Relaxed structures from a DFT study of Mg on Mo's site at the ⟨100⟩ edge dislocation in Mo (Im-3m)

They can include metastable forms and reference structures, such as a clean host or a free molecule. Learned potentials proposed many of the starting structures, and made any amorphous part.

The defect in the dipole's cell (MgMo587), relaxed in PBEsol with the first 384 atoms held:
588
Lattice="33.1361 0 0 0.0801 30.9729 2.2131 0 0 8.8525" pbc="T T T"
Mo 2.434 0.115 2.214
Mo 15.677 0.063 2.215
Mo 5.752 0.269 2.214
Mo 12.323 0.321 2.215
Mo 9.05 0.395 2.215
Mo 30.522 2.029 2.214
Mo 17.471 2.063 2.214
Mo 0.67 2.172 2.214
Mo 3.99 2.324 2.214
Mo 14.122 2.3 2.215
Mo 7.349 2.524 2.214
Mo 10.694 2.629 2.215
Mo 22.416 4.029 2.215
Mo 25.617 4.036 2.215
Mo 19.206 4.133 2.215
Mo 28.83 4.128 2.214
Mo 15.973 4.303 2.215
Mo 32.056 4.253 2.214
Mo 2.166 4.386 2.214
Mo 5.458 4.538 2.214
Mo 12.685 4.525 2.216
Mo 8.857 4.796 2.215
Mo 24.039 6.228 2.215
Mo 20.884 6.273 2.215
Mo 27.196 6.273 2.215
Mo 17.724 6.394 2.215
Mo 30.359 6.372 2.214
Mo 0.39 6.494 2.215
Mo 3.573 6.622 2.215
Mo 11.289 6.626 2.218
Mo 14.548 6.554 2.215
Mo 6.757 6.777 2.215
Mo 19.416 8.543 2.215
Mo 22.511 8.459 2.215
Mo 25.614 8.457 2.215
Mo 28.721 8.528 2.214
Mo 31.82 8.642 2.214
Mo 16.344 8.687 2.215
Mo 1.76 8.773 2.214
Mo 13.34 8.846 2.216
Mo 4.787 8.926 2.214
Mo 7.712 9.121 2.216
Mo 10.466 9.086 2.216
Mo 21.018 10.728 2.215
Mo 24.078 10.677 2.214
Mo 27.144 10.715 2.214
Mo 30.202 10.817 2.214
Mo 17.98 10.856 2.215
Mo 0.104 10.951 2.214
Mo 14.979 11.032 2.215
Mo 3.113 11.105 2.214
Mo 12.019 11.245 2.215
Mo 6.087 11.284 2.215
Mo 9.059 11.44 2.216
Mo 22.566 12.93 2.214
Mo 25.606 12.921 2.214
Mo 19.54 13.039 2.215
Mo 28.644 13.005 2.214
Mo 31.664 13.139 2.214
Mo 16.539 13.212 2.215
Mo 1.531 13.295 2.214
Mo 13.554 13.409 2.215
Mo 4.524 13.46 2.214
Mo 7.526 13.598 2.215
Mo 10.556 13.59 2.215
Mo 33.128 15.487 2.214
Mo 2.993 15.645 2.214
Mo 15.066 15.583 2.214
Mo 6.005 15.781 2.215
Mo 9.036 15.83 2.215
Mo 12.066 15.757 2.214
Mo 1.456 17.835 2.215
Mo 13.58 17.935 2.214
Mo 4.477 17.969 2.215
Mo 10.555 18.044 2.214
Mo 7.514 18.054 2.215
Mo 2.918 20.157 2.215
Mo 12.102 20.246 2.214
Mo 5.977 20.26 2.215
Mo 9.043 20.297 2.214
Mo 4.4 22.446 2.214
Mo 7.506 22.517 2.214
Mo 10.61 22.515 2.213
Mo 2.761 24.602 2.214
Mo 5.925 24.702 2.214
Mo 9.081 24.747 2.214
Mo 12.236 24.702 2.214
Mo 4.29 26.847 2.214
Mo 7.504 26.938 2.214
Mo 10.705 26.945 2.214
Mo 2.599 28.945 2.214
Mo 5.874 29.08 2.214
Mo 12.366 29.101 2.214
Mo 9.124 29.161 2.214
Mo 0.778 0.038 4.427
Mo 4.091 0.192 4.427
Mo 13.983 0.196 4.428
Mo 7.407 0.346 4.428
Mo 10.68 0.395 4.428
Mo 32.161 2.1 4.427
Mo 2.322 2.247 4.427
Mo 15.801 2.174 4.428
Mo 5.661 2.414 4.427
Mo 12.339 2.514 4.428
Mo 9 2.595 4.428
Mo 24.013 4.018 4.428
Mo 20.811 4.069 4.428
Mo 27.222 4.077 4.428
Mo 17.583 4.215 4.428
Mo 30.44 4.188 4.428
Mo 0.538 4.319 4.428
Mo 14.342 4.405 4.428
Mo 3.791 4.456 4.427
Mo 7.144 4.661 4.428
Mo 10.455 4.899 4.429
Mo 22.459 6.238 4.428
Mo 25.615 6.241 4.428
Mo 19.301 6.326 4.428
Mo 28.774 6.317 4.427
Mo 31.938 6.432 4.428
Mo 16.128 6.475 4.428
Mo 1.97 6.557 4.427
Mo 12.932 6.615 4.43
Mo 5.148 6.69 4.428
Mo 8.415 6.878 4.427
Mo 24.06 8.447 4.428
Mo 20.96 8.493 4.428
Mo 27.167 8.486 4.428
Mo 17.872 8.609 4.428
Mo 30.271 8.582 4.427
Mo 0.225 8.705 4.427
Mo 3.281 8.844 4.428
Mo 14.824 8.769 4.429
Mo 11.86 8.926 4.429
Mo 6.259 9.002 4.428
Mo 9.098 9.301 4.43
Mo 22.546 10.692 4.428
Mo 25.611 10.685 4.427
Mo 19.496 10.786 4.428
Mo 28.675 10.76 4.427
Mo 16.474 10.94 4.428
Mo 31.725 10.88 4.427
Mo 1.613 11.026 4.427
Mo 13.495 11.123 4.428
Mo 4.602 11.191 4.428
Mo 7.555 11.398 4.428
Mo 10.557 11.389 4.429
Mo 24.086 12.912 4.427
Mo 21.05 12.973 4.428
Mo 27.127 12.953 4.427
Mo 18.036 13.118 4.428
Mo 30.156 13.068 4.427
Mo 0.031 13.216 4.427
Mo 15.046 13.31 4.428
Mo 3.028 13.378 4.427
Mo 6.022 13.54 4.428
Mo 12.062 13.508 4.428
Mo 9.043 13.622 4.428
Mo 31.628 15.407 4.428
Mo 16.56 15.487 4.427
Mo 1.492 15.567 4.427
Mo 4.498 15.715 4.428
Mo 13.567 15.676 4.427
Mo 7.518 15.821 4.428
Mo 10.553 15.811 4.428
Mo 33.089 17.759 4.428
Mo 2.965 17.906 4.428
Mo 15.084 17.856 4.427
Mo 5.994 18.022 4.428
Mo 12.071 18.002 4.427
Mo 9.035 18.062 4.428
Mo 1.396 20.094 4.428
Mo 4.446 20.214 4.428
Mo 13.624 20.189 4.427
Mo 7.51 20.289 4.427
Mo 10.575 20.283 4.427
Mo 2.85 22.392 4.428
Mo 5.954 22.488 4.427
Mo 9.06 22.527 4.427
Mo 12.161 22.481 4.427
Mo 4.346 24.657 4.427
Mo 7.506 24.734 4.427
Mo 10.661 24.736 4.427
Mo 2.68 26.786 4.427
Mo 5.898 26.898 4.427
Mo 12.31 26.905 4.427
Mo 9.107 26.956 4.427
Mo 0.96 28.874 4.427
Mo 4.24 29.016 4.427
Mo 14.005 29.014 4.428
Mo 7.503 29.132 4.427
Mo 10.745 29.151 4.428
Mo 2.434 0.115 6.641
Mo 15.677 0.063 6.641
Mo 5.753 0.269 6.64
Mo 12.323 0.321 6.641
Mo 9.05 0.395 6.641
Mo 30.522 2.029 6.641
Mo 17.471 2.063 6.641
Mo 0.67 2.172 6.641
Mo 3.99 2.324 6.64
Mo 14.122 2.3 6.641
Mo 7.349 2.524 6.641
Mo 10.694 2.629 6.641
Mo 22.416 4.029 6.641
Mo 25.617 4.036 6.641
Mo 19.206 4.133 6.641
Mo 28.83 4.128 6.641
Mo 15.973 4.303 6.641
Mo 32.056 4.253 6.641
Mo 2.166 4.386 6.641
Mo 5.458 4.538 6.64
Mo 12.685 4.525 6.642
Mo 8.857 4.797 6.641
Mo 24.039 6.228 6.641
Mo 20.884 6.273 6.641
Mo 27.196 6.273 6.641
Mo 17.724 6.394 6.641
Mo 30.359 6.372 6.64
Mo 0.39 6.494 6.641
Mo 3.573 6.622 6.641
Mo 11.289 6.626 6.643
Mo 14.548 6.554 6.642
Mo 6.757 6.777 6.641
Mo 19.416 8.543 6.641
Mo 22.511 8.459 6.641
Mo 25.614 8.457 6.641
Mo 28.721 8.528 6.641
Mo 31.82 8.642 6.64
Mo 16.344 8.687 6.642
Mo 1.76 8.773 6.64
Mo 13.34 8.846 6.643
Mo 4.787 8.926 6.641
Mo 7.712 9.121 6.642
Mo 10.466 9.086 6.643
Mo 21.018 10.728 6.641
Mo 24.078 10.677 6.641
Mo 27.144 10.715 6.64
Mo 30.202 10.817 6.64
Mo 17.98 10.856 6.641
Mo 0.104 10.951 6.64
Mo 14.979 11.032 6.641
Mo 3.113 11.105 6.64
Mo 12.019 11.245 6.641
Mo 6.087 11.284 6.641
Mo 9.059 11.44 6.642
Mo 22.566 12.93 6.641
Mo 25.606 12.921 6.64
Mo 19.54 13.039 6.641
Mo 28.644 13.005 6.64
Mo 31.664 13.139 6.64
Mo 16.539 13.212 6.641
Mo 1.531 13.295 6.64
Mo 13.554 13.409 6.641
Mo 4.524 13.46 6.64
Mo 7.526 13.598 6.641
Mo 10.556 13.59 6.641
Mo 33.128 15.487 6.64
Mo 2.993 15.645 6.641
Mo 15.066 15.583 6.64
Mo 6.005 15.781 6.641
Mo 9.036 15.83 6.641
Mo 12.066 15.757 6.641
Mo 1.456 17.835 6.641
Mo 13.58 17.935 6.64
Mo 4.477 17.969 6.641
Mo 10.555 18.044 6.64
Mo 7.514 18.054 6.641
Mo 2.918 20.157 6.641
Mo 12.102 20.246 6.64
Mo 5.977 20.26 6.641
Mo 9.043 20.297 6.64
Mo 4.4 22.446 6.641
Mo 7.506 22.517 6.64
Mo 10.61 22.515 6.64
Mo 2.761 24.602 6.641
Mo 5.925 24.702 6.64
Mo 9.081 24.747 6.64
Mo 12.236 24.702 6.64
Mo 4.29 26.847 6.64
Mo 7.504 26.938 6.64
Mo 10.705 26.945 6.64
Mo 2.599 28.945 6.64
Mo 5.874 29.08 6.64
Mo 12.366 29.101 6.641
Mo 9.124 29.161 6.64
Mo 0.778 0.038 8.854
Mo 4.091 0.192 8.854
Mo 13.983 0.196 8.854
Mo 7.407 0.346 8.854
Mo 10.68 0.395 8.855
Mo 32.161 2.1 8.854
Mo 2.322 2.247 8.854
Mo 15.801 2.174 8.855
Mo 5.661 2.414 8.854
Mo 12.339 2.514 8.855
Mo 9 2.595 8.855
Mo 24.013 4.018 8.855
Mo 20.811 4.069 8.854
Mo 27.222 4.077 8.854
Mo 17.583 4.215 8.854
Mo 30.44 4.188 8.854
Mo 0.538 4.319 8.854
Mo 14.341 4.405 8.855
Mo 3.791 4.456 8.854
Mo 7.144 4.661 8.855
Mo 10.456 4.897 8.856
Mo 22.459 6.238 8.855
Mo 25.615 6.241 8.855
Mo 19.301 6.326 8.855
Mo 28.774 6.317 8.854
Mo 31.938 6.432 8.855
Mo 16.128 6.475 8.855
Mo 1.97 6.557 8.854
Mo 12.932 6.615 8.857
Mo 5.148 6.69 8.855
Mo 8.415 6.878 8.854
Mo 24.06 8.447 8.855
Mo 20.96 8.493 8.855
Mo 27.167 8.486 8.854
Mo 17.872 8.609 8.855
Mo 30.271 8.582 8.854
Mo 0.225 8.705 8.854
Mo 3.281 8.844 8.854
Mo 14.824 8.769 8.856
Mo 11.86 8.926 8.856
Mo 6.259 9.002 8.855
Mo 9.098 9.301 8.856
Mo 22.546 10.692 8.854
Mo 25.611 10.685 8.854
Mo 19.496 10.786 8.855
Mo 28.675 10.76 8.854
Mo 16.474 10.94 8.855
Mo 31.725 10.88 8.854
Mo 1.613 11.026 8.854
Mo 13.495 11.123 8.855
Mo 4.602 11.192 8.854
Mo 7.555 11.398 8.854
Mo 10.557 11.389 8.855
Mo 24.086 12.912 8.854
Mo 21.05 12.973 8.854
Mo 27.127 12.953 8.854
Mo 18.036 13.118 8.855
Mo 30.156 13.068 8.854
Mo 0.031 13.216 8.854
Mo 15.046 13.31 8.855
Mo 3.028 13.378 8.854
Mo 6.022 13.54 8.855
Mo 12.062 13.508 8.855
Mo 9.043 13.622 8.855
Mo 31.628 15.407 8.854
Mo 16.56 15.487 8.854
Mo 1.492 15.567 8.854
Mo 4.498 15.715 8.855
Mo 13.567 15.676 8.854
Mo 7.518 15.821 8.855
Mo 10.553 15.811 8.854
Mo 33.089 17.759 8.855
Mo 2.965 17.906 8.854
Mo 15.084 17.856 8.854
Mo 5.994 18.022 8.855
Mo 12.071 18.002 8.854
Mo 9.035 18.062 8.854
Mo 1.396 20.094 8.855
Mo 4.446 20.214 8.854
Mo 13.624 20.189 8.854
Mo 7.51 20.289 8.854
Mo 10.575 20.283 8.854
Mo 2.85 22.392 8.854
Mo 5.954 22.488 8.854
Mo 9.06 22.527 8.854
Mo 12.161 22.481 8.854
Mo 4.346 24.657 8.854
Mo 7.506 24.734 8.854
Mo 10.661 24.736 8.853
Mo 2.68 26.786 8.854
Mo 5.898 26.898 8.854
Mo 12.31 26.905 8.854
Mo 9.107 26.956 8.854
Mo 0.96 28.874 8.854
Mo 4.24 29.016 8.854
Mo 14.005 29.014 8.854
Mo 7.503 29.132 8.854
Mo 10.745 29.151 8.854
Mo 24.002 1.825 2.215
Mo 20.753 1.889 2.214
Mo 27.25 1.89 2.215
Mo 24.085 15.138 2.214
Mo 21.054 15.212 2.216
Mo 27.119 15.187 2.215
Mo 30.13 15.328 2.214
Mo 18.053 15.389 2.214
Mo 22.564 17.373 2.214
Mo 25.599 17.361 2.217
Mo 28.601 17.512 2.214
Mo 19.566 17.562 2.215
Mo 31.591 17.68 2.215
Mo 16.581 17.764 2.214
Mo 24.072 19.508 2.232
Mo 21.109 19.719 2.212
Mo 27.041 19.682 2.218
Mo 18.145 19.938 2.214
Mo 30.011 19.867 2.216
Mo 33.017 20.025 2.215
Mo 15.142 20.119 2.213
Mo 22.683 21.877 2.198
Mo 25.431 21.85 2.224
Mo 19.798 22.117 2.208
Mo 28.337 22.054 2.211
Mo 31.358 22.203 2.214
Mo 1.299 22.334 2.215
Mo 16.784 22.288 2.212
Mo 13.709 22.432 2.213
Mo 26.356 24.215 2.226
Mo 18.581 24.417 2.21
Mo 29.547 24.351 2.209
Mo 32.728 24.482 2.216
Mo 15.402 24.581 2.213
Mo 24.125 26.194 2.193
Mo 20.475 26.45 2.231
Mo 27.64 26.425 2.217
Mo 30.944 26.588 2.214
Mo 1.06 26.721 2.214
Mo 17.168 26.67 2.215
Mo 13.922 26.841 2.214
Mo 22.413 28.416 2.24
Mo 25.735 28.437 2.213
Mo 29.112 28.641 2.215
Mo 19.013 28.682 2.215
Mo 32.444 28.801 2.214
Mo 15.655 28.909 2.214
Mo 24.073 30.601 2.215
Mo 20.789 30.687 2.217
Mo 27.359 30.693 2.21
Mo 17.439 30.913 2.215
Mo 30.679 30.855 2.214
Mo 21.795 24.292 2.267
Mo 22.378 1.838 4.429
Mo 25.623 1.843 4.428
Mo 19.111 1.971 4.425
Mo 28.881 1.956 4.427
Mo 25.605 15.148 4.427
Mo 22.567 15.16 4.427
Mo 19.552 15.297 4.427
Mo 28.625 15.258 4.427
Mo 24.081 17.339 4.427
Mo 27.104 17.428 4.427
Mo 21.06 17.46 4.427
Mo 30.097 17.593 4.428
Mo 18.075 17.661 4.427
Mo 22.57 19.576 4.426
Mo 25.573 19.571 4.427
Mo 19.627 19.842 4.427
Mo 28.528 19.779 4.427
Mo 16.648 20.035 4.427
Mo 31.51 19.951 4.428
Mo 24.027 21.669 4.426
Mo 21.272 22.011 4.426
Mo 26.857 21.959 4.427
Mo 29.832 22.133 4.428
Mo 18.303 22.199 4.426
Mo 32.891 22.271 4.428
Mo 15.252 22.366 4.427
Mo 24.654 24.115 4.428
Mo 20.185 24.334 4.426
Mo 27.927 24.282 4.427
Mo 31.128 24.42 4.427
Mo 1.174 24.543 4.427
Mo 17 24.498 4.427
Mo 13.824 24.649 4.427
Mo 22.559 26.165 4.427
Mo 25.915 26.325 4.428
Mo 29.303 26.511 4.428
Mo 18.808 26.569 4.427
Mo 32.575 26.656 4.428
Mo 15.543 26.759 4.427
Mo 24.094 28.395 4.427
Mo 20.757 28.51 4.427
Mo 27.435 28.551 4.428
Mo 30.787 28.723 4.427
Mo 17.325 28.8 4.427
Mo 22.437 30.622 4.427
Mo 25.714 30.627 4.427
Mo 19.127 30.793 4.427
Mo 29.023 30.775 4.428
Mo 32.338 30.933 4.427
Mo 24.003 1.824 6.641
Mo 20.752 1.89 6.641
Mo 27.249 1.893 6.641
Mo 24.085 15.138 6.64
Mo 21.054 15.212 6.638
Mo 27.119 15.187 6.639
Mo 30.13 15.328 6.641
Mo 18.054 15.389 6.642
Mo 22.564 17.373 6.639
Mo 25.6 17.361 6.637
Mo 28.601 17.512 6.641
Mo 19.566 17.562 6.639
Mo 31.591 17.68 6.64
Mo 16.581 17.764 6.64
Mo 24.072 19.508 6.62
Mo 21.109 19.719 6.642
Mo 27.041 19.682 6.636
Mo 18.145 19.938 6.639
Mo 30.01 19.867 6.641
Mo 33.017 20.025 6.642
Mo 15.142 20.119 6.641
Mo 25.43 21.85 6.628
Mo 19.798 22.117 6.643
Mo 28.337 22.054 6.643
Mo 31.357 22.204 6.641
Mo 1.299 22.334 6.641
Mo 16.784 22.288 6.641
Mo 13.709 22.432 6.64
Mo 26.356 24.214 6.629
Mo 21.796 24.293 6.583
Mo 18.581 24.417 6.642
Mo 29.547 24.351 6.646
Mo 32.728 24.482 6.639
Mo 15.402 24.581 6.64
Mo 20.474 26.449 6.622
Mo 27.641 26.425 6.638
Mo 30.944 26.588 6.641
Mo 1.06 26.721 6.64
Mo 17.168 26.67 6.64
Mo 13.922 26.84 6.641
Mo 22.414 28.415 6.614
Mo 25.736 28.438 6.642
Mo 29.112 28.641 6.641
Mo 19.012 28.683 6.639
Mo 32.444 28.801 6.641
Mo 15.655 28.909 6.641
Mo 24.073 30.601 6.64
Mo 20.789 30.688 6.637
Mo 27.359 30.693 6.645
Mo 17.439 30.913 6.64
Mo 30.679 30.856 6.641
Mo 22.682 21.876 6.653
Mo 24.125 26.194 6.661
Mo 22.378 1.838 8.852
Mo 25.623 1.843 8.853
Mo 19.111 1.971 8.856
Mo 28.881 1.956 8.855
Mo 25.606 15.144 8.853
Mo 22.566 15.155 8.853
Mo 19.553 15.297 8.854
Mo 28.624 15.257 8.853
Mo 24.08 17.332 8.853
Mo 27.109 17.42 8.853
Mo 21.055 17.451 8.853
Mo 30.097 17.596 8.854
Mo 18.073 17.663 8.853
Mo 25.586 19.53 8.853
Mo 22.568 19.555 8.852
Mo 19.635 19.849 8.853
Mo 28.519 19.792 8.854
Mo 31.508 19.95 8.854
Mo 16.65 20.035 8.853
Mo 24.084 21.5 8.852
Mo 21.307 22.042 8.852
Mo 26.847 21.991 8.853
Mo 29.839 22.123 8.854
Mo 18.312 22.198 8.852
Mo 32.894 22.272 8.854
Mo 15.254 22.367 8.853
Mg 24.045 24.141 8.853
Mo 20.211 24.342 8.852
Mo 27.958 24.289 8.854
Mo 31.135 24.418 8.854
Mo 1.176 24.543 8.853
Mo 17.013 24.502 8.853
Mo 13.826 24.649 8.853
Mo 22.254 26.327 8.852
Mo 25.927 26.294 8.853
Mo 29.311 26.516 8.854
Mo 18.825 26.57 8.853
Mo 32.575 26.655 8.854
Mo 15.549 26.759 8.853
Mo 24.07 28.402 8.854
Mo 20.728 28.542 8.853
Mo 27.421 28.536 8.854
Mo 30.784 28.726 8.854
Mo 17.331 28.799 8.854
Mo 22.439 30.61 8.854
Mo 25.709 30.62 8.854
Mo 19.12 30.8 8.854
Mo 29.021 30.777 8.854
Mo 32.339 30.934 8.854
